Relaxed structures from a DFT study of the reaction Al* + ZrCl4(g) → [1 Zr in Al's place, with 1 Cl adsorbed]* + AlCl3(g) at a top Al atom (originally bonded to 3 O) on bare α-Al2O3(0001)

They can include metastable forms and reference structures, such as a clean host or a free molecule. Learned potentials proposed many of the starting structures, and made any amorphous part.

A slab (Al55ClO84Zr), relaxed in r2SCAN+rVV10 with the first 35 atoms held:
141
Lattice="12.5758 0 0 -6.2879 10.891 0 0 0 27.5" pbc="T T F"
Al 0.001 0 6
Al 8.085 1.556 6
Al 3.594 3.112 6
Al -0.897 4.668 6
Al 7.187 6.224 6
Al 2.696 7.78 6
Al -1.796 9.335 6
O 11.002 0.59 6.137
O 1.299 1.069 6.137
O 3.871 1.453 6.137
O 6.511 2.146 6.137
O 9.383 2.625 6.137
O -0.621 3.009 6.137
O 2.019 3.702 6.137
O 4.892 4.181 6.137
O 7.464 4.565 6.137
O -2.472 5.258 6.137
O 0.401 5.737 6.137
O 2.972 6.121 6.137
O 5.612 6.814 6.137
O -4.091 7.293 6.137
O -1.519 7.677 6.137
O 1.121 8.369 6.137
O 3.994 8.848 6.137
O 6.565 9.233 6.137
O -3.37 9.925 6.137
O -0.498 10.404 6.137
O 2.074 10.789 6.137
Al 5.391 1.038 7.002
Al 0.899 2.594 7.002
Al 8.984 4.149 7.002
Al 4.492 5.705 7.002
Al 0.001 7.261 7.002
Al -4.491 8.817 7.002
Al 3.594 10.373 7.002
Al 2.696 0.519 7.283
Al 10.78 2.076 7.284
Al 6.29 3.63 7.283
Al 1.798 5.187 7.283
Al -2.695 6.741 7.284
Al 5.39 8.298 7.283
Al 0.899 9.854 7.283
O 4.277 0.063 8.281
O 6.793 0.561 8.281
O 9.595 0.93 8.277
O -0.214 1.617 8.282
O 2.3 2.117 8.281
O 5.102 2.49 8.282
O 7.869 3.176 8.281
O 10.384 3.671 8.281
O 0.611 4.046 8.281
O 3.378 4.73 8.281
O 5.89 5.229 8.277
O 8.698 5.601 8.281
O -1.11 6.289 8.277
O 1.403 6.785 8.281
O 4.204 7.157 8.281
O 6.971 7.841 8.281
O -3.089 8.341 8.282
O -0.287 8.714 8.282
O 2.481 9.397 8.281
O 4.996 9.895 8.282
O -4.778 10.268 8.281
Al 0.001 0 9.175
Al 8.09 1.559 9.165
Al 3.593 3.112 9.175
Al -0.902 4.671 9.165
Al 7.187 6.218 9.165
Al 2.696 7.779 9.178
Al -1.795 9.336 9.175
Al 5.391 1.037 9.583
Al 0.899 2.594 9.583
Al 8.984 4.15 9.62
Al 4.489 5.708 9.583
Al 0.005 7.263 9.583
Al -4.491 8.816 9.583
Al 3.593 10.368 9.583
O 8.376 0.101 10.48
O 11.171 0.476 10.479
O 1.113 0.976 10.478
O 3.882 1.661 10.478
O 6.688 2.037 10.471
O 9.198 2.515 10.469
O -0.615 3.217 10.471
O 2.194 3.59 10.478
O 4.709 4.091 10.479
O 7.461 4.781 10.469
O -2.284 5.152 10.469
O 0.217 5.647 10.479
O 2.981 6.329 10.477
O 5.782 6.699 10.479
O 8.302 7.194 10.472
O -1.505 7.88 10.479
O 1.296 8.258 10.477
O 3.81 8.752 10.477
O 6.575 9.44 10.477
O -3.196 9.811 10.478
O -0.681 10.309 10.477
Al 2.696 0.519 11.476
Al 10.774 2.075 11.454
Al 6.292 3.636 11.454
Al 1.8 5.189 11.477
Al -2.692 6.737 11.454
Al 5.388 8.299 11.476
Al 0.9 9.851 11.477
Al 8.09 1.557 11.733
Al -0.9 4.672 11.734
Al 7.185 6.219 11.734
Al 0 0 11.758
Al 3.594 3.113 11.757
Al 2.696 7.78 11.761
Al -1.795 9.335 11.758
O 6.968 0.452 12.614
O 9.599 1.16 12.641
O -0.404 1.528 12.616
O 2.472 2.006 12.622
O 5.119 2.699 12.616
O 7.675 3.069 12.626
O -2.001 3.556 12.626
O 0.618 4.253 12.614
O 3.201 4.64 12.622
O 6.087 5.111 12.641
O 8.702 5.824 12.626
O -1.311 6.177 12.641
O 1.57 6.673 12.623
O 4.217 7.358 12.623
O 6.789 7.744 12.614
O -2.916 8.221 12.616
O -0.276 8.913 12.622
O 2.3 9.308 12.623
O 5.163 9.787 12.622
O -4.767 10.473 12.622
O -2.193 10.861 12.622
Al 5.393 1.04 12.77
Al 0.896 2.595 12.769
Al 4.505 5.702 12.778
Al -0.009 7.253 12.776
Al -4.49 8.814 12.769
Al 3.591 10.385 12.777
Zr 8.984 4.149 13.548
Cl 8.984 4.149 15.96
